Relaxed structures: P63mc CdSe(10-10) on I-4 BAsO4(100)

1 cell of CdSe(10-10) on 1 of BAsO4(100), with [1-210] along [010]; the film is strained by +2.7% and −3.5% in the plane and +0.2% along its normal. The learned potential PET-MAD placed the film on the substrate, for up to three pairs of terminations. DFT then relaxed up to 6 Å on each side of the interface, with the rest of the substrate held and the rest of the film rigid, and the same atoms of each slab alone.

The interface (9 As, 9 B, 12 Cd, 36 O and 12 Se atoms), relaxed in r2SCAN+rVV10:
78
Lattice="4.4472 0 0 0 6.8046 0 0 0 56" pbc="T T F"
O 2.957 4.058 6.85
O 0.923 5.933 7.542
As 2.28 4.945 7.989
B 0.138 6.535 8.485
O 3.295 6.198 8.734
O 0.7 0.785 9.194
O 1.547 4.258 9.389
O 3.2 2.603 9.671
As 4.418 1.728 10.421
B 2.213 3.441 10.373
O 1.208 2.638 11.105
O 2.947 4.206 11.398
O 3.715 0.8 11.639
O 0.993 6.006 11.905
B 0 0 12.631
As 2.224 5.103 12.631
O 3.455 6.006 13.365
O 0.734 0.798 13.623
O 1.49 4.2 13.863
O 3.216 2.604 14.121
As 0 1.701 14.855
B 2.224 3.402 14.855
O 1.232 2.604 15.589
O 2.957 4.2 15.847
O 3.714 0.798 16.087
O 0.992 6.006 16.345
B 0 0 17.079
As 2.224 5.103 17.079
O 3.455 6.006 17.812
O 0.734 0.798 18.071
O 1.49 4.2 18.31
O 3.216 2.604 18.569
As 0 1.701 19.302
B 2.224 3.402 19.302
O 1.232 2.604 20.036
O 2.957 4.2 20.294
O 3.714 0.798 20.534
O 0.992 6.006 20.792
As 2.219 5.1 21.52
B 4.442 6.8 21.523
O 3.448 6.002 22.247
O 0.726 0.786 22.525
O 1.494 4.187 22.734
O 3.233 2.606 23.041
As 0.032 1.724 23.742
B 2.237 3.431 23.768
O 1.248 2.608 24.478
O 2.923 4.262 24.719
O 3.774 0.811 25.004
O 1.21 6.238 25.335
B 4.384 6.572 25.694
As 2.213 5.012 26.095
O 3.618 5.876 26.591
O 1.483 4.054 27.156
Se 1.352 0.628 28.663
Cd 1.434 3.113 29.299
Cd 3.585 0.066 29.999
Se 3.652 4.192 30.151
Se 3.614 0.765 32.583
Cd 3.618 3.4 32.669
Cd 1.394 0.044 33.844
Se 1.394 4.21 33.825
Se 1.395 0.81 36.373
Cd 1.394 3.448 36.355
Cd 3.618 0.044 37.599
Se 3.618 4.21 37.58
Se 3.619 0.81 40.128
Cd 3.617 3.448 40.11
Se 1.394 4.21 41.335
Cd 1.394 0.044 41.353
Se 1.395 0.81 43.883
Cd 1.394 3.448 43.865
Cd 3.62 6.802 45.043
Se 3.617 4.166 45.116
Se 3.62 0.762 47.583
Cd 3.62 3.459 47.704
Cd 1.397 6.355 48.212
Se 1.396 3.969 49.031

The strained slab of P63mc CdSe(10-10) alone (12 Cd and 12 Se atoms), relaxed in r2SCAN+rVV10:
24
Lattice="4.4472 0 0 0 6.8046 0 0 0 33.6" pbc="T T F"
Se 1.431 0.56 6.621
Cd 1.434 2.947 7.439
Cd 3.655 0.041 7.946
Se 3.656 4.151 8.073
Se 3.653 0.739 10.54
Cd 3.654 3.377 10.61
Cd 1.43 0.024 11.792
Se 1.43 4.19 11.773
Se 1.431 0.79 14.321
Cd 1.429 3.428 14.303
Cd 3.654 0.024 15.547
Se 3.653 4.19 15.528
Se 3.654 0.79 18.076
Cd 3.653 3.428 18.058
Cd 1.43 0.024 19.302
Se 1.43 4.19 19.283
Se 1.431 0.79 21.831
Cd 1.429 3.428 21.813
Cd 3.655 6.782 22.991
Se 3.652 4.145 23.064
Se 3.656 0.742 25.53
Cd 3.656 3.438 25.652
Cd 1.433 6.335 26.16
Se 1.431 3.948 26.979
